Relaxed surfaces of TiO2N4B4 (P-1)

Miller indices refer to the conventional cell with roughly a = 5.0 Å, b = 6.6 Å, c = 20.6 Å, alpha = 90.0°, beta = 90.0°, gamma = 79.2°. A slab's termination, or an adsorbate's site, needn't be the most stable one. Unless it was free, the lattice is the bulk crystal's, which may come from another functional.

A (001) slab (24 B, 24 N, 12 O and 6 Ti atoms), relaxed in r2SCAN:
66
Lattice="4.9764 0 0 1.2117 6.5494 0 0 0 32.2774" pbc="T T F"
B 0.466 1.428 7.343
B 2.954 1.428 7.343
N 1.708 2.159 7.342
N 4.196 2.159 7.341
B 1.699 3.611 7.343
B 4.187 3.611 7.343
N 2.941 4.342 7.341
N 5.429 4.342 7.341
B 2.932 5.794 7.343
B 5.421 5.794 7.343
N 1.686 6.525 7.341
N 4.174 6.525 7.341
N 0.456 1.409 10.79
N 2.944 1.409 10.788
B 1.698 2.14 10.785
B 4.186 2.141 10.789
N 1.689 3.591 10.783
N 4.178 3.593 10.786
B 2.931 4.323 10.782
B 5.42 4.324 10.785
N 2.922 5.774 10.783
N 5.41 5.776 10.788
B 1.676 6.506 10.786
B 4.164 6.506 10.786
O 2.062 0.302 13.972
O 4.127 2.483 13.972
O 1.211 4.668 13.971
Ti 3.094 1.393 14.993
Ti 5.157 3.576 14.993
Ti 2.243 5.759 14.994
O 4.551 0.301 15.638
O 1.638 2.485 15.637
O 3.7 4.668 15.637
O 2.063 0.302 16.64
O 4.126 2.484 16.64
O 1.212 4.668 16.64
Ti 0.606 1.393 17.284
Ti 2.669 3.576 17.284
Ti 4.732 5.76 17.284
O 4.552 0.301 18.306
O 1.636 2.486 18.306
O 3.701 4.667 18.305
B 0.343 0.646 21.492
B 2.832 0.646 21.496
N 1.585 1.376 21.492
N 4.074 1.378 21.495
B 1.577 2.829 21.488
B 4.065 2.829 21.493
N 2.819 3.56 21.489
N 5.307 3.561 21.487
B 2.811 5.012 21.491
B 5.299 5.012 21.492
N 1.565 5.743 21.49
N 4.053 5.744 21.495
N 0.334 0.627 24.936
N 2.822 0.627 24.936
B 1.576 1.358 24.934
B 4.064 1.358 24.934
N 1.567 2.81 24.936
N 4.056 2.81 24.936
B 2.809 3.541 24.934
B 5.297 3.541 24.934
N 2.801 4.993 24.936
N 5.289 4.993 24.936
B 1.554 5.725 24.934
B 4.043 5.725 24.934
